Relaxed point defects in ScCuW2O8 (C2/c)

Each is one defect in a periodic cell, named by the atoms that it adds and removes. Nearby atoms may have rearranged, and its site needn't be the most stable one. Unless it was free, the lattice is the bulk crystal's, which may come from another functional.

Cu in place of one O atom (Cu9O63Sc8W16, charge -1), loosely relaxed in r2SCAN:
96
Lattice="-0.1741 0 9.8983 9.4364 0 4.9493 0 11.5779 0" pbc="T T T"
Sc -0.003 3.888 1.239
Cu 0.044 9.716 1.335
O 3.595 7.999 1.972
O 3.471 2.085 2.051
O 3.409 5.23 2.162
O 3.328 10.984 2.156
O 1.176 0.55 2.694
O 1.341 6.434 2.801
O 1.186 3.713 2.95
O 1.048 9.444 3.118
Sc 4.912 2.032 3.621
W 2.411 4.835 3.717
Cu 4.717 7.677 3.69
Sc -0.008 7.788 3.671
Cu 2.434 1.711 3.876
W 2.286 10.709 3.868
O 3.586 3.632 4.415
O 8.271 3.693 4.446
O 3.573 9.55 4.423
O 8.315 9.363 4.475
O 8.086 6.425 4.619
O 8.106 0.573 4.656
O 3.363 6.394 4.652
O 6.036 5.207 5.219
O 1.302 5.141 5.281
O 6.024 10.953 5.264
O 5.899 2.107 5.424
O 1.119 7.853 5.444
O 5.797 7.992 5.445
O 1.07 10.906 5.358
O 0.958 2.155 5.489
W 2.207 0.821 6.126
W 7.125 1.003 6.199
Sc -0.053 3.817 6.167
Cu 4.673 3.903 6.177
W 2.356 6.803 6.21
W 6.937 6.808 6.176
Sc 4.632 9.704 6.172
O 3.498 1.901 6.852
O 8.265 2.2 6.924
O 8.189 7.867 6.928
O 3.511 7.986 6.918
O 8.028 5.137 7.09
O 3.31 5.184 7.125
O 3.253 10.865 7.131
O 8.024 10.972 7.122
O 5.981 0.63 7.739
O 5.952 6.379 7.713
O 1.158 0.498 7.807
O 1.25 6.409 7.764
O 5.75 3.601 7.927
O 1.089 3.669 7.915
O 0.971 9.293 7.929
O 5.789 9.451 7.897
Cu -0.132 1.842 8.63
Sc 4.579 1.879 8.61
W 6.92 4.782 8.645
W 2.076 10.525 8.631
Cu 9.197 1.904 8.705
W 2.312 4.758 8.67
Sc -0.144 7.661 8.667
Cu 4.596 7.707 8.678
W 7.016 10.534 8.667
O 3.471 3.576 9.394
O 8.14 3.696 9.418
O 8.138 9.342 9.394
O 3.358 9.491 9.449
O 7.986 6.454 9.543
O 3.229 0.635 9.573
O 7.982 0.553 9.595
O 3.26 6.378 9.594
O 1.2 5.148 10.223
O 5.936 5.229 10.195
O 5.918 10.93 10.22
O 1.138 10.976 10.208
O 5.76 2.071 10.377
O 0.943 2.199 10.397
O 1.017 7.891 10.398
O 5.712 8.013 10.408
W 2.087 0.971 11.072
W 7.01 1.001 11.133
Cu 4.579 3.966 11.097
W 2.275 6.825 11.138
W 6.892 6.845 11.09
Cu 9.247 9.625 11.146
Sc 4.496 9.739 11.162
O 8.133 2.195 11.873
O 8.13 7.92 11.878
O 8.006 5.182 12.04
O 7.953 10.983 12.086
O 5.905 0.61 12.695
O 5.918 6.4 12.654
O 5.727 3.66 12.795
O 5.76 9.462 12.85
W 6.904 4.818 13.575
W 6.987 10.526 13.631

Cu in place of one O atom (Cu9O63Sc8W16, charge -3), loosely relaxed in r2SCAN:
96
Lattice="-0.1741 0 9.8983 9.4364 0 4.9493 0 11.5779 0" pbc="T T T"
O 1.089 2.104 0.613
Sc 0.046 3.742 1.174
Cu 0.082 9.569 1.217
W 2.283 0.794 1.449
O 3.615 7.95 1.924
O 3.489 2.11 2.045
O 3.57 10.893 2.059
O 3.399 5.194 2.18
Cu 0.176 0.329 2.587
O 1.336 6.445 2.811
O 1.132 3.751 2.976
O 1.115 9.372 2.959
W 2.21 10.834 3.479
Sc 4.635 1.895 3.647
W 2.406 4.792 3.736
W 6.969 4.792 3.696
Sc -0.001 7.791 3.681
Cu 4.608 7.785 3.719
Cu -0.029 2.239 3.821
O 3.526 9.51 4.372
O 3.551 3.604 4.46
O 8.215 3.735 4.466
O 8.337 9.397 4.468
O 3.304 0.674 4.611
O 8.073 6.459 4.613
O 8.068 0.609 4.673
O 3.336 6.379 4.658
O 5.988 5.204 5.247
O 6.015 10.954 5.242
O 1.259 11.075 5.247
O 1.275 5.154 5.3
O 5.788 2.131 5.424
O 1.056 2.26 5.528
O 1.107 7.898 5.451
O 5.816 7.986 5.469
Sc 4.533 9.674 6.003
W 2.156 0.965 6.188
W 6.983 1.03 6.174
Sc -0.088 3.901 6.244
Cu 4.62 3.86 6.221
W 2.326 6.802 6.204
W 6.966 6.793 6.166
Cu -0.021 9.767 6.155
O 8.148 2.205 6.901
O 3.498 7.969 6.906
O 3.448 2.056 6.955
O 8.184 7.859 6.967
O 8.026 5.105 7.077
O 3.298 5.185 7.13
O 3.286 10.925 7.087
O 7.973 10.975 7.113
O 1.199 0.547 7.744
O 5.963 6.353 7.732
O 5.942 0.619 7.758
O 1.222 6.414 7.762
O 1.016 9.379 7.932
O 5.798 9.452 7.884
O 5.763 3.568 7.955
O 1.056 3.681 7.96
W 6.921 4.767 8.621
Sc -0.14 7.716 8.632
Cu 4.619 7.654 8.621
Sc 4.512 1.825 8.698
W 2.324 4.754 8.687
W 2.241 10.531 8.668
W 6.975 10.526 8.689
Cu -0.057 1.799 8.755
O 3.464 3.563 9.406
O 3.45 9.377 9.385
O 8.197 9.395 9.392
O 3.232 0.547 9.539
O 8.157 3.713 9.463
O 7.969 0.589 9.617
O 3.265 6.343 9.584
O 8.02 6.435 9.561
O 1.208 5.125 10.244
O 5.939 5.197 10.197
O 1.203 10.907 10.184
O 5.929 10.929 10.236
O 5.777 2.1 10.395
O 1.019 7.846 10.363
O 5.755 7.953 10.361
Cu 4.556 3.86 11.13
W 2.258 6.774 11.144
W 6.909 6.781 11.101
Sc 4.614 9.593 11.12
W 7.031 1.05 11.164
O 8.186 2.214 11.909
O 8.126 7.881 11.877
O 7.949 5.157 12.051
O 7.992 11.015 12.08
O 5.919 0.641 12.706
O 5.885 6.39 12.665
O 5.831 9.457 12.829
O 5.666 3.59 12.875
W 7.006 10.571 13.621

Cu in place of one O atom (Cu9O63Sc8W16, charge +2, atomic moments summing to 0.8 μB), loosely relaxed in r2SCAN:
96
Lattice="-0.1741 0 9.8983 9.4364 0 4.9493 0 11.5779 0" pbc="T T T"
O 3.501 2.065 1.978
O 3.592 8.017 1.975
O 3.432 10.932 2.051
O 3.431 5.241 2.183
O 1.307 0.412 2.691
O 1.357 6.456 2.8
O 1.168 3.826 2.924
O 1.066 9.329 3.001
W 2.386 10.416 3.536
Cu 1.115 2.048 3.563
Sc 4.699 1.859 3.677
W 6.976 4.727 3.713
W 2.481 4.844 3.741
Sc -0.066 7.625 3.722
Cu 4.721 7.661 3.729
W 7.132 10.49 3.747
O 3.555 3.563 4.438
O 8.232 3.661 4.451
O 8.299 9.326 4.464
O 3.205 0.534 4.626
O 8.078 6.379 4.647
O 3.464 9.401 4.553
O 8.086 0.537 4.66
O 3.361 6.382 4.667
O 1.304 5.154 5.288
O 6.011 5.167 5.271
O 6.019 10.888 5.288
O 5.808 2.009 5.426
O 1.143 2.191 5.523
O 1.105 7.891 5.454
O 5.803 7.96 5.465
W 7.08 0.97 6.176
Sc -0.072 3.926 6.238
Cu 4.678 3.924 6.201
Sc 9.401 3.96 6.164
W 2.325 6.805 6.229
W 6.975 6.794 6.178
Sc 4.666 9.63 6.226
Cu 9.397 9.688 6.203
W 2.364 1.073 6.267
O 8.192 2.249 6.821
O 3.497 7.965 6.947
O 3.527 2.184 6.986
O 8.187 7.881 6.951
O 3.224 10.934 7.018
O 3.307 5.199 7.148
O 8.023 5.163 7.123
O 8.036 10.962 7.132
O 1.212 0.568 7.65
O 5.953 6.369 7.74
O 5.991 0.598 7.782
O 1.225 6.401 7.756
O 1.107 3.677 7.941
O 0.957 9.352 7.883
O 5.827 9.4 7.933
O 5.771 3.576 7.962
W 2.106 10.523 8.617
W 2.346 4.755 8.7
W 6.859 4.835 8.665
Cu 4.599 7.64 8.674
W 7.067 10.476 8.675
Sc 4.674 1.878 8.765
Cu 8.177 2.049 8.763
O 3.489 3.575 9.44
O 8.235 9.322 9.422
O 3.38 9.491 9.357
O 3.187 0.647 9.518
O 8.159 3.811 9.482
O 3.26 6.381 9.602
O 7.963 6.439 9.609
O 8.082 0.423 9.675
O 1.143 10.969 10.149
O 1.209 5.171 10.232
O 5.883 5.202 10.225
O 5.969 10.91 10.216
O 5.835 2.055 10.433
O 0.916 2.194 10.378
O 1.034 7.92 10.382
O 5.715 7.955 10.406
W 2.091 1.016 11.056
W 2.266 6.838 11.143
Sc 4.615 9.632 11.069
W 7.074 0.961 11.21
Cu 4.565 3.918 11.169
W 6.853 6.778 11.165
Cu 9.168 9.516 11.193
O 8.239 2.151 11.89
O 8.082 7.846 11.947
O 7.921 5.124 12.063
O 7.972 10.928 12.102
O 5.924 0.598 12.719
O 5.862 6.34 12.71
O 5.657 3.534 12.881
O 5.722 9.435 12.861
Cu 9.259 1.858 13.623
Sc 9.282 7.626 13.644

Cu in place of one O atom (Cu9O63Sc8W16, charge -2, atomic moments summing to 0.9 μB), loosely relaxed in r2SCAN:
96
Lattice="-0.1741 0 9.8983 9.4364 0 4.9493 0 11.5779 0" pbc="T T T"
O 1.102 2.113 0.585
Sc 0.045 3.755 1.17
Cu 0.066 9.573 1.207
W 2.3 0.823 1.418
O 3.612 7.95 1.929
O 3.461 2.095 2.07
O 3.548 10.89 2.058
O 3.396 5.196 2.178
Cu 0.198 0.33 2.589
O 1.335 6.45 2.812
O 1.136 3.747 2.97
O 1.116 9.377 2.959
W 2.22 10.779 3.512
Sc 4.658 1.888 3.674
W 2.404 4.792 3.734
W 6.967 4.79 3.698
Sc -0.017 7.761 3.699
Cu 4.615 7.775 3.722
Cu -0.034 2.251 3.816
O 3.53 9.516 4.387
O 3.545 3.6 4.453
O 8.21 3.73 4.461
O 8.331 9.388 4.455
O 3.291 0.676 4.593
O 8.071 6.452 4.612
O 8.07 0.604 4.672
O 3.338 6.38 4.657
O 5.991 5.206 5.249
O 6.019 10.954 5.247
O 1.276 5.157 5.295
O 1.268 11.052 5.257
O 5.798 2.132 5.43
O 1.048 2.253 5.522
O 1.108 7.899 5.454
O 5.82 7.983 5.469
Sc 4.552 9.675 6.03
W 2.15 0.967 6.184
W 6.997 1.027 6.176
Sc -0.09 3.909 6.248
Cu 4.619 3.862 6.216
W 2.332 6.805 6.202
W 6.973 6.795 6.169
Cu -0.03 9.756 6.163
O 3.444 2.052 6.947
O 8.162 2.204 6.898
O 3.503 7.969 6.909
O 8.198 7.865 6.956
O 8.029 5.108 7.078
O 3.298 5.185 7.13
O 3.287 10.925 7.096
O 7.987 10.98 7.12
O 1.194 0.55 7.737
O 5.97 6.358 7.728
O 5.948 0.615 7.756
O 1.227 6.412 7.756
O 1.018 9.376 7.932
O 5.805 9.453 7.881
O 5.764 3.565 7.955
O 1.064 3.683 7.958
W 6.921 4.765 8.621
Sc -0.139 7.706 8.631
Cu 4.616 7.653 8.623
Cu -0.066 1.804 8.742
Sc 4.522 1.829 8.687
W 2.329 4.752 8.687
W 2.23 10.534 8.667
W 6.976 10.526 8.691
O 3.468 3.565 9.414
O 3.436 9.388 9.389
O 8.203 9.398 9.388
O 3.219 0.562 9.541
O 8.155 3.717 9.464
O 7.966 0.595 9.61
O 3.264 6.349 9.587
O 8.019 6.437 9.562
O 1.209 5.131 10.24
O 5.94 5.201 10.191
O 1.192 10.904 10.19
O 5.931 10.924 10.233
O 5.767 2.095 10.405
O 1.022 7.852 10.366
O 5.752 7.954 10.357
Cu 4.559 3.874 11.134
W 2.258 6.778 11.143
W 6.902 6.786 11.105
Sc 4.612 9.595 11.122
W 7.032 1.047 11.161
O 8.184 2.214 11.905
O 8.121 7.882 11.877
O 7.943 5.159 12.05
O 7.986 11.012 12.074
O 5.919 0.642 12.707
O 5.882 6.392 12.664
O 5.817 9.458 12.833
O 5.656 3.595 12.875
W 7.002 10.568 13.618

Cu in place of one W atom (Cu9O64Sc8W15, charge -5), loosely relaxed in r2SCAN:
96
Lattice="-0.1741 0 9.8983 9.4364 0 4.9493 0 11.5779 0" pbc="T T T"
Sc 0.092 3.701 1.217
Cu 2.299 1.681 1.282
O 3.843 2.379 2.018
O 3.602 7.97 1.954
O 3.402 5.231 2.21
O 3.505 10.817 2.24
O 1.322 6.423 2.826
O 1.313 0.535 2.861
O 1.208 3.673 3.012
O 1.081 9.335 2.98
W 2.199 10.681 3.544
Sc 4.635 1.884 3.629
Cu 0.018 1.768 3.703
W 2.435 4.765 3.748
W 7.031 4.831 3.714
Sc -0.034 7.709 3.717
Cu 4.602 7.814 3.75
O 8.27 9.371 4.433
O 3.582 3.624 4.536
O 8.237 3.817 4.534
O 3.419 9.467 4.511
O 3.331 0.619 4.63
O 8.079 6.528 4.615
O 8.056 0.565 4.652
O 3.351 6.394 4.67
O 1.282 5.146 5.293
O 5.999 5.267 5.262
O 6.002 10.942 5.261
O 1.265 10.988 5.272
O 5.883 2.122 5.455
O 1.033 2.159 5.482
O 1.087 7.85 5.454
O 5.807 8.02 5.484
Sc -0.093 3.838 6.136
Sc 4.518 9.73 6.121
W 2.191 0.908 6.188
W 7.07 1.011 6.2
Cu 4.654 3.891 6.232
W 2.355 6.803 6.222
W 6.961 6.825 6.164
Cu 9.343 9.638 6.213
Cu -0.013 9.722 6.194
O 3.425 2.049 6.947
O 3.508 7.98 6.931
O 8.231 2.148 6.978
O 8.2 7.898 6.968
O 8.012 5.147 7.089
O 3.297 5.23 7.14
O 3.253 10.922 7.064
O 8.033 10.955 7.123
O 1.168 0.535 7.722
O 5.96 6.394 7.738
O 5.973 0.606 7.761
O 1.057 3.763 7.829
O 1.236 6.449 7.781
O 5.745 3.591 7.919
O 1.041 9.385 7.899
O 5.816 9.455 7.903
W 6.918 4.771 8.605
Sc -0.082 7.821 8.606
Sc 4.507 1.802 8.691
W 2.271 4.764 8.69
Cu 4.591 7.685 8.662
W 7.05 10.521 8.657
W 2.152 10.647 8.837
O 3.441 3.562 9.312
O 8.139 3.691 9.399
O 3.389 9.403 9.429
O 8.213 9.355 9.415
O 3.22 0.533 9.452
O 8.038 0.534 9.598
O 3.269 6.362 9.616
O 7.984 6.419 9.557
O 0.734 2.305 10.154
O 5.905 5.177 10.204
O 1.029 10.766 10.193
O 5.954 10.928 10.217
O 5.861 2.072 10.308
O 1.219 5.154 10.259
O 1.012 7.85 10.39
O 5.728 7.982 10.396
W 7.036 0.99 11.131
Cu 4.656 3.879 11.097
W 6.864 6.784 11.112
Sc 4.539 9.688 11.099
W 2.257 6.791 11.157
O 8.198 2.168 11.89
O 8.102 7.849 11.883
O 7.948 5.129 12.02
O 7.968 10.952 12.067
O 5.928 0.613 12.674
O 5.869 6.399 12.661
O 5.739 9.441 12.843
O 5.775 3.577 12.982
Cu 9.229 1.795 13.545
W 6.942 10.555 13.609

Cu in place of one W atom (Cu9O64Sc8W15, charge -4, atomic moments summing to 1 μB), loosely relaxed in r2SCAN:
96
Lattice="-0.1741 0 9.8983 9.4364 0 4.9493 0 11.5779 0" pbc="T T T"
Sc 0.056 3.734 1.204
Cu 2.286 1.551 1.334
O 3.599 7.969 1.958
O 3.402 5.219 2.204
O 3.508 10.817 2.251
O 1.376 0.581 2.827
O 1.323 6.422 2.819
O 1.199 3.67 2.985
O 1.077 9.353 2.985
Sc 4.648 1.868 3.637
W 2.213 10.666 3.569
Cu 0.019 1.758 3.692
W 2.426 4.759 3.739
W 7.016 4.825 3.704
Sc -0.041 7.707 3.713
Cu 4.611 7.799 3.745
O 8.272 9.368 4.432
O 3.576 3.616 4.511
O 8.224 3.792 4.505
O 3.419 9.479 4.505
O 3.344 0.626 4.643
O 8.072 6.511 4.61
O 8.061 0.567 4.66
O 3.346 6.384 4.663
O 1.281 5.136 5.283
O 5.997 5.253 5.253
O 6.005 10.942 5.263
O 1.259 11.005 5.251
O 5.881 2.124 5.447
O 1.091 7.848 5.447
O 1.038 2.168 5.474
O 5.799 8.016 5.477
Sc -0.096 3.846 6.147
Sc 4.528 9.74 6.138
W 2.197 0.933 6.194
W 7.073 1.016 6.201
Cu 4.655 3.887 6.221
W 2.356 6.804 6.216
W 6.956 6.825 6.16
Cu 9.338 9.641 6.216
Cu -0.013 9.73 6.19
O 3.506 7.982 6.925
O 3.423 2.069 6.954
O 8.223 2.159 6.982
O 8.198 7.897 6.958
O 8.008 5.145 7.089
O 3.3 5.221 7.137
O 3.25 10.937 7.069
O 8.035 10.966 7.129
O 1.167 0.548 7.716
O 5.959 6.387 7.728
O 5.971 0.606 7.757
O 1.24 6.442 7.774
O 5.746 3.586 7.925
O 1.066 3.749 7.852
O 1.035 9.393 7.898
O 5.819 9.457 7.901
W 6.915 4.765 8.609
Sc -0.087 7.81 8.606
Sc 4.513 1.797 8.698
W 2.287 4.763 8.688
Cu 4.592 7.685 8.657
W 7.051 10.523 8.661
W 2.135 10.648 8.831
O 3.458 3.573 9.338
O 8.141 3.695 9.406
O 3.391 9.432 9.427
O 8.217 9.359 9.416
O 3.184 0.574 9.471
O 8.043 0.54 9.6
O 3.267 6.365 9.611
O 7.979 6.423 9.553
O 0.75 2.285 10.225
O 1.217 5.15 10.249
O 5.907 5.179 10.202
O 1.021 10.769 10.192
O 5.956 10.936 10.218
O 5.872 2.074 10.314
O 1.015 7.851 10.387
O 5.722 7.983 10.392
W 7.053 0.997 11.136
Cu 4.634 3.854 11.128
W 6.863 6.79 11.106
Sc 4.544 9.69 11.101
W 2.257 6.793 11.153
O 8.209 2.17 11.902
O 3.657 2.327 11.893
O 8.102 7.851 11.879
O 7.948 5.134 12.021
O 7.971 10.958 12.07
O 5.936 0.62 12.677
O 5.868 6.398 12.657
O 5.741 9.446 12.846
O 5.744 3.591 12.941
Cu 9.259 1.818 13.582
W 6.946 10.555 13.612

Sc in place of one O atom (Cu8O63Sc9W16, charge +1), loosely relaxed in r2SCAN:
96
Lattice="-0.1741 0 9.8983 9.4364 0 4.9493 0 11.5779 0" pbc="T T T"
O 1.135 2.172 0.629
Sc 0.012 3.929 1.214
O 3.626 7.986 1.977
O 3.332 1.937 2.228
O 3.46 5.234 2.15
O 3.337 10.905 2.204
O 1.212 0.464 2.796
O 1.387 6.476 2.787
O 1.168 3.827 2.974
O 1.035 9.377 2.96
Sc 4.857 1.971 3.609
W 2.497 4.971 3.716
Sc -0.047 7.689 3.692
Cu 4.764 7.679 3.673
Sc 1.808 2.087 3.795
W 2.241 10.487 3.755
O 3.459 3.526 4.392
O 8.289 3.653 4.418
O 8.325 9.356 4.438
O 3.525 9.457 4.472
O 8.091 0.573 4.647
O 8.139 6.38 4.603
O 3.433 6.386 4.66
O 6.064 5.154 5.226
O 6.044 10.931 5.246
O 1.321 5.186 5.28
O 1.29 10.881 5.347
O 5.82 2.057 5.431
O 1.171 7.878 5.406
O 5.863 7.921 5.388
O 1.064 2.156 5.629
W 7.013 6.765 6.146
Sc 4.763 9.585 6.127
W 7.096 0.984 6.168
Sc -0.018 3.856 6.215
Cu 4.682 3.859 6.164
W 2.347 6.803 6.239
Cu 9.411 9.7 6.182
W 2.26 0.745 6.41
O 8.219 2.251 6.838
O 3.51 1.934 6.946
O 3.551 7.946 6.907
O 8.226 7.865 6.904
O 3.448 10.781 7.034
O 3.326 5.16 7.122
O 8.059 5.155 7.093
O 8.028 10.976 7.107
O 5.977 6.383 7.7
O 6.016 0.61 7.768
O 1.271 6.436 7.769
O 1.003 9.395 7.847
O 1.011 0.679 7.922
O 5.784 3.599 7.947
O 5.858 9.373 7.889
O 1.103 3.704 7.97
W 2.115 10.656 8.459
W 6.884 4.854 8.64
Sc -0.124 7.706 8.65
Sc 4.654 1.89 8.663
W 2.372 4.754 8.692
Cu 4.586 7.761 8.677
W 7.042 10.488 8.656
Cu 8.369 2.07 8.76
O 3.504 3.572 9.448
O 8.222 9.335 9.384
O 3.359 9.556 9.424
O 8.182 3.831 9.454
O 8.061 0.459 9.636
O 3.246 0.668 9.579
O 3.3 6.396 9.57
O 7.98 6.481 9.555
O 1.249 5.168 10.239
O 5.926 5.251 10.195
O 1.151 10.935 10.243
O 5.956 10.916 10.187
O 5.777 2.066 10.403
O 1.055 7.916 10.352
O 5.728 8.009 10.417
W 2.041 0.825 11.03
Sc 4.491 9.702 11.043
W 7.044 0.986 11.148
Cu 4.613 3.959 11.12
W 6.895 6.845 11.12
W 2.296 6.854 11.095
Cu 9.259 9.642 11.112
O 8.134 2.22 11.848
O 8.14 7.914 11.886
O 7.991 5.166 12.032
O 7.979 10.979 12.068
O 5.925 0.6 12.683
O 5.927 6.373 12.674
O 5.69 3.614 12.811
O 5.75 9.458 12.838
W 6.892 4.774 13.563
W 6.982 10.514 13.594
Cu 9.182 1.964 13.671

Sc in place of one O atom (Cu8O63Sc9W16, charge +3), loosely relaxed in r2SCAN:
96
Lattice="-0.1741 0 9.8983 9.4364 0 4.9493 0 11.5779 0" pbc="T T T"
O 1.063 2.16 0.603
Cu 0.058 9.571 1.125
Sc 0.004 3.956 1.174
O 3.56 7.998 1.984
O 3.491 10.966 2.036
O 3.445 2.08 2.123
O 3.416 5.251 2.168
O 1.328 6.501 2.793
O 1.2 3.821 2.882
O 1.127 9.694 2.93
Sc -0.001 11.553 3.37
W 2.612 10.573 3.614
Cu 0.018 2.477 3.727
W 2.463 4.83 3.722
W 6.996 4.764 3.713
Cu 4.751 7.608 3.717
Sc 4.741 1.968 3.764
O 3.603 9.327 4.442
O 8.29 9.344 4.406
O 3.562 3.61 4.465
O 8.21 3.646 4.467
O 3.405 0.551 4.592
O 3.347 6.395 4.649
O 8.094 6.391 4.637
O 8.117 0.576 4.676
O 1.263 11.115 4.991
O 6.015 5.201 5.247
O 1.291 5.177 5.258
O 6.051 10.929 5.284
O 1.052 2.211 5.377
O 1.12 7.951 5.412
O 5.922 2.109 5.51
O 5.838 7.985 5.473
W 7.106 0.945 6.183
W 2.173 1.008 6.16
Cu 4.657 3.96 6.211
W 2.308 6.825 6.185
W 6.989 6.804 6.178
Sc 4.64 9.657 6.2
Sc -0.07 3.98 6.251
O 3.442 2.061 6.879
O 8.227 7.888 6.935
O 3.487 7.971 6.908
O 3.179 10.899 7.016
O 8.367 1.903 7.122
O 8.034 5.112 7.098
O 3.297 5.195 7.13
O 7.963 10.849 7.128
O 1.165 0.607 7.66
O 1.212 6.391 7.714
O 5.987 6.354 7.72
O 5.929 0.481 7.759
O 5.783 3.555 7.937
O 0.949 9.372 7.902
O 1.087 3.65 7.954
O 5.709 9.278 7.951
Sc 4.603 1.898 8.634
W 6.897 4.783 8.646
Cu 4.569 7.569 8.644
W 2.117 10.529 8.63
W 2.344 4.751 8.669
Sc 9.359 7.715 8.668
W 6.776 10.475 8.725
O 8.23 9.514 9.319
O 3.477 3.564 9.429
O 3.341 9.451 9.383
O 3.22 0.61 9.497
O 8.154 3.775 9.487
O 7.942 0.536 9.606
O 3.24 6.367 9.583
O 8.003 6.465 9.563
O 1.201 5.169 10.216
O 5.928 5.218 10.196
O 1.153 10.998 10.172
O 5.85 10.913 10.27
O 5.768 2.067 10.383
O 1.012 7.903 10.353
O 5.73 7.959 10.361
W 2.179 1.05 11.068
Cu 4.586 3.962 11.13
W 2.233 6.818 11.131
W 6.892 6.799 11.128
Sc 4.562 9.511 11.087
Cu 9.253 9.657 11.135
W 7.015 1.053 11.194
O 8.186 2.23 11.84
O 8.114 7.912 11.858
O 7.952 5.179 12.068
O 7.951 10.995 12.058
O 5.941 0.688 12.743
O 5.899 6.382 12.68
O 5.659 3.607 12.847
O 5.736 9.484 12.832
Cu 9.28 1.882 13.627
Sc 9.272 7.634 13.578
W 6.973 10.531 13.6

Sc in place of one O atom (Cu8O63Sc9W16, charge +5), loosely relaxed in r2SCAN:
96
Lattice="-0.1741 0 9.8983 9.4364 0 4.9493 0 11.5779 0" pbc="T T T"
O 3.619 7.989 1.964
O 3.407 10.789 2.012
O 3.286 1.879 2.166
O 3.439 5.234 2.157
O 1.216 0.406 2.63
O 1.369 6.451 2.783
O 1.126 3.829 2.917
O 1.069 9.35 3.002
W 2.379 10.457 3.458
Sc 4.89 2.009 3.555
Sc 1.687 2.092 3.684
W 6.995 4.79 3.745
W 2.477 4.97 3.71
Cu 4.729 7.68 3.71
W 7.127 10.497 3.753
O 3.323 3.416 4.313
O 8.221 3.652 4.43
O 8.293 9.323 4.451
O 3.451 9.446 4.465
O 2.715 0.431 4.709
O 8.067 0.546 4.663
O 3.413 6.344 4.658
O 8.067 6.363 4.674
O 1.297 5.189 5.269
O 6.003 5.163 5.294
O 5.988 10.911 5.272
O 5.766 2.05 5.415
O 1.158 7.894 5.421
O 5.794 7.962 5.444
O 1.101 2.21 5.63
Sc 9.389 4.007 6.144
W 7.058 0.998 6.17
W 2.309 6.792 6.248
W 6.956 6.811 6.21
Sc 4.676 9.6 6.193
Cu 9.322 9.658 6.21
Cu 4.727 3.899 6.256
Sc -0.078 3.994 6.282
W 2.267 1.064 6.502
O 8.205 2.256 6.798
O 8.186 7.908 6.944
O 3.504 7.954 6.925
O 3.153 10.911 7.019
O 3.529 2.158 7.05
O 3.315 5.156 7.137
O 8.042 5.192 7.134
O 8.024 10.984 7.107
O 1.235 6.391 7.75
O 1.139 0.602 7.84
O 6.001 0.618 7.777
O 5.968 6.364 7.752
O 0.955 9.304 7.852
O 5.819 9.427 7.91
O 5.826 3.556 8.014
O 1.125 3.659 7.965
Cu 4.618 7.614 8.637
W 2.119 10.412 8.616
Cu 8.283 2.048 8.717
W 2.378 4.728 8.705
W 6.924 4.825 8.684
Sc 9.36 7.625 8.675
W 7.074 10.485 8.652
Sc 4.742 1.896 8.806
O 8.251 9.343 9.411
O 3.373 9.399 9.36
O 3.231 0.589 9.521
O 3.5 3.554 9.497
O 8.208 3.788 9.493
O 3.276 6.379 9.574
O 8.005 6.428 9.623
O 8.115 0.447 9.655
O 1.224 5.183 10.217
O 5.935 5.223 10.225
O 1.131 10.879 10.163
O 5.991 10.924 10.198
O 0.93 2.182 10.364
O 1.046 7.938 10.367
O 5.75 7.946 10.352
O 5.817 2.052 10.509
W 2.025 0.907 10.913
Sc 4.709 9.572 11.037
Cu 4.609 4.011 11.13
W 2.28 6.849 11.093
W 7.109 0.955 11.196
W 6.875 6.788 11.166
Cu 9.107 9.508 11.207
O 8.23 2.177 11.876
O 8.104 7.863 11.941
O 7.946 5.179 12.102
O 7.985 10.945 12.11
O 5.937 0.585 12.711
O 5.875 6.375 12.711
O 5.644 3.648 12.816
O 5.731 9.437 12.849
Cu 9.146 1.914 13.647
Sc 9.257 7.599 13.656
